Relaxed crystal structures

Ni3AuN (Pm-3m), relaxed in OFR2:
{"group": "Pm-3m", "cell": {"a": 3.789}, "sites": [["Au", "1a", 0, 0, 0], ["Ni", "3c", 0, 0.5, 0.5], ["N", "1b", 0.5, 0.5, 0.5]]}
